Relaxed crystal structures

CaZn2Sb2 (P-3m1), relaxed in HSEsol:
{"group": "P-3m1", "cell": {"a": 4.414, "c": 7.38}, "sites": [["Ca", "1a", 0, 0, 0], ["Zn", "2d", "1/3", "2/3", 0.3686], ["Sb", "2d", "1/3", "2/3", 0.743]]}

Ca7BeZn16Sb16 (P3m1), relaxed in HSEsol:
{"group": "P3m1", "cell": {"a": 8.782, "c": 14.874}, "sites": [["Be", "1a", 0, 0, 0.1154], ["Ca", "3d", 0.4974, 0.5026, -0.0085], ["Ca", "1a", 0, 0, 0.5044], ["Ca", "3d", 0.5015, 0.4985, 0.5024], ["Zn", "1c", "2/3", "1/3", 0.1901], ["Zn", "3d", 0.1704, 0.8296, 0.1893], ["Zn", "1c", "2/3", "1/3", 0.6843], ["Zn", "3d", 0.1698, 0.8302, 0.6865], ["Zn", "1b", "1/3", "2/3", 0.3181], ["Zn", "3d", 0.8343, 0.1657, 0.3126], ["Zn", "1b", "1/3", "2/3", 0.8108], ["Zn", "3d", 0.8355, 0.1645, 0.8188], ["Sb", "1c", "2/3", "1/3", 0.3689], ["Sb", "3d", 0.166, 0.834, 0.3716], ["Sb", "1c", "2/3", "1/3", 0.8698], ["Sb", "3d", 0.1662, 0.8338, 0.8694], ["Sb", "1b", "1/3", "2/3", 0.1274], ["Sb", "3d", 0.8378, 0.1622, 0.1227], ["Sb", "1b", "1/3", "2/3", 0.6206], ["Sb", "3d", 0.8336, 0.1664, 0.6296]]}

Ca6BeZn14Sb14 (P3), no spin, relaxed in HSEsol:
{"group": "P3", "cell": {"a": 11.6, "c": 7.436}, "sites": [["Be", "1a", 0, 0, 0.2399], ["Ca", "3d", 0.2797, 0.8522, -0.0062], ["Ca", "3d", 0.7154, 0.1417, -0.0037], ["Zn", "3d", 0.2009, 0.2487, 0.3849], ["Zn", "3d", 0.6222, 0.5253, 0.379], ["Zn", "1b", "1/3", "2/3", 0.3682], ["Zn", "3d", 0.8099, 0.7634, 0.6294], ["Zn", "3d", 0.3742, 0.4688, 0.6326], ["Zn", "1c", "2/3", "1/3", 0.6367], ["Sb", "3d", 0.1864, 0.2318, 0.7472], ["Sb", "3d", 0.6179, 0.5247, 0.7421], ["Sb", "1b", "1/3", "2/3", 0.7357], ["Sb", "3d", 0.8157, 0.7721, 0.2494], ["Sb", "3d", 0.3887, 0.4812, 0.2525], ["Sb", "1c", "2/3", "1/3", 0.2579]]}

Ca7Zn16GeSb16 (C2/m), relaxed in HSEsol:
{"group": "C2/m", "cell": {"a": 15.245, "b": 17.595, "c": 7.329, "beta": 90.01}, "sites": [["Ca", "2a", 0, 0, 0], ["Ca", "4g", 0, 0.249, 0], ["Ca", "8j", 0.2498, 0.126, 0.9978], ["Zn", "4i", 0.1719, 0, 0.3608], ["Zn", "4i", 0.3347, 0, 0.6195], ["Zn", "8j", 0.083, 0.1244, 0.6313], ["Zn", "8j", 0.0833, 0.376, 0.621], ["Zn", "8j", 0.165, 0.2534, 0.3601], ["Ge", "2b", 0, 0.5, 0], ["Sb", "4i", 0.1682, 0, 0.7377], ["Sb", "4i", 0.3406, 0, 0.2407], ["Sb", "8j", 0.0793, 0.3803, 0.2434], ["Sb", "8j", 0.0843, 0.1248, 0.2568], ["Sb", "8j", 0.1661, 0.2505, 0.737]]}

Ca7CdZn16Sb16 (C2/m), relaxed in HSEsol:
{"group": "C2/m", "cell": {"a": 15.262, "b": 17.549, "c": 7.383, "beta": 90.52}, "sites": [["Ca", "2a", 0, 0, 0], ["Ca", "4g", 0, 0.2498, 0], ["Ca", "8j", 0.2499, 0.1255, 0.9989], ["Cd", "2b", 0, 0.5, 0], ["Zn", "4i", 0.1719, 0, 0.3649], ["Zn", "4i", 0.331, 0, 0.6222], ["Zn", "8j", 0.0809, 0.1247, 0.6304], ["Zn", "8j", 0.0813, 0.3758, 0.6228], ["Zn", "8j", 0.1674, 0.2524, 0.363], ["Sb", "4i", 0.1659, 0, 0.7405], ["Sb", "4i", 0.3388, 0, 0.2491], ["Sb", "8j", 0.0823, 0.379, 0.2494], ["Sb", "8j", 0.0852, 0.1249, 0.2576], ["Sb", "8j", 0.1646, 0.2506, 0.7387]]}

Ca5Zn12GaSb12 (P-31m), relaxed in HSEsol:
{"group": "P-31m", "cell": {"a": 15.241, "c": 7.335}, "sites": [["Ca", "1a", 0, 0, 0], ["Ca", "3f", 0.5, 0, 0], ["Ca", "6i", 0.1674, 0.8326, 0], ["Zn", "6k", 0.1664, 0, 0.3676], ["Zn", "6k", 0.3382, 0, 0.6335], ["Zn", "12l", 0.1664, 0.4988, 0.3737], ["Ga", "2c", "1/3", "2/3", 0], ["Sb", "6k", 0.1681, 0, 0.7414], ["Sb", "6k", 0.3325, 0, 0.2553], ["Sb", "12l", 0.1696, 0.5037, 0.7479]]}

Ca6Zn15Sb14 (P3), no spin, relaxed in HSEsol:
{"group": "P3", "cell": {"a": 11.641, "c": 7.395}, "sites": [["Zn", "1a", 0, 0, 0.215], ["Ca", "3d", 0.2851, 0.8561, 0.0741], ["Ca", "3d", 0.7142, 0.1422, 0.0731], ["Zn", "3d", 0.1955, 0.2437, 0.4653], ["Zn", "3d", 0.6144, 0.5192, 0.4463], ["Zn", "1b", "1/3", "2/3", 0.4471], ["Zn", "3d", 0.8131, 0.7663, 0.7108], ["Zn", "3d", 0.3726, 0.4679, 0.7128], ["Zn", "1c", "2/3", "1/3", 0.7113], ["Sb", "3d", 0.1852, 0.2315, 0.8331], ["Sb", "3d", 0.6188, 0.5254, 0.8131], ["Sb", "1b", "1/3", "2/3", 0.8162], ["Sb", "3d", 0.8119, 0.7653, 0.3337], ["Sb", "3d", 0.381, 0.4766, 0.3316], ["Sb", "1c", "2/3", "1/3", 0.3305]]}

Ca7Zn16GeSb16 (Cm), relaxed in HSE06:
{"group": "Cm", "cell": {"a": 14.855, "b": 17.81, "c": 7.718, "beta": 89.87}, "sites": [["Ge", "2a", 0.0048, 0, 0.04], ["Ca", "2a", 0.5005, 0, -0.0054], ["Ca", "4b", -0.0012, 0.2507, 0.0007], ["Ca", "4b", -0.0003, 0.1272, 0.5004], ["Ca", "4b", 0.001, 0.3755, 0.5018], ["Zn", "2a", 0.1853, 0, 0.3506], ["Zn", "2a", 0.6848, 0, 0.3251], ["Zn", "4b", 0.1798, 0.2489, 0.3347], ["Zn", "4b", 0.1829, 0.1247, 0.8313], ["Zn", "4b", 0.1917, 0.3754, 0.8319], ["Zn", "2a", 0.8252, 0, 0.6664], ["Zn", "2a", 0.3079, 0, 0.6663], ["Zn", "4b", 0.8186, 0.2468, 0.6742], ["Zn", "4b", 0.8151, 0.1262, 0.1681], ["Zn", "4b", 0.8139, 0.3783, 0.165], ["Sb", "2a", 0.8771, 0, 0.3221], ["Sb", "2a", 0.3732, 0, 0.3358], ["Sb", "4b", 0.867, 0.2522, 0.3346], ["Sb", "4b", 0.8793, 0.1212, 0.8406], ["Sb", "4b", 0.8703, 0.3757, 0.8328], ["Sb", "2a", 0.1198, 0, 0.6789], ["Sb", "2a", 0.6363, 0, 0.6617], ["Sb", "4b", 0.1293, 0.251, 0.6688], ["Sb", "4b", 0.124, 0.1201, 0.1632], ["Sb", "4b", 0.1282, 0.3747, 0.1625]]}

Ca6HgZn14Sb14 (P-3), no spin, relaxed in HSEsol:
{"group": "P-3", "cell": {"a": 11.631, "c": 7.407}, "sites": [["Ca", "6g", 0.1432, 0.4285, 0.0003], ["Hg", "1a", 0, 0, 0], ["Zn", "2d", "1/3", "2/3", 0.6313], ["Zn", "6g", 0.0474, 0.8094, 0.6247], ["Zn", "6g", 0.0944, 0.6224, 0.3663], ["Sb", "2d", "1/3", "2/3", 0.2593], ["Sb", "6g", 0.0464, 0.814, 0.2522], ["Sb", "6g", 0.0946, 0.6189, 0.7407]]}
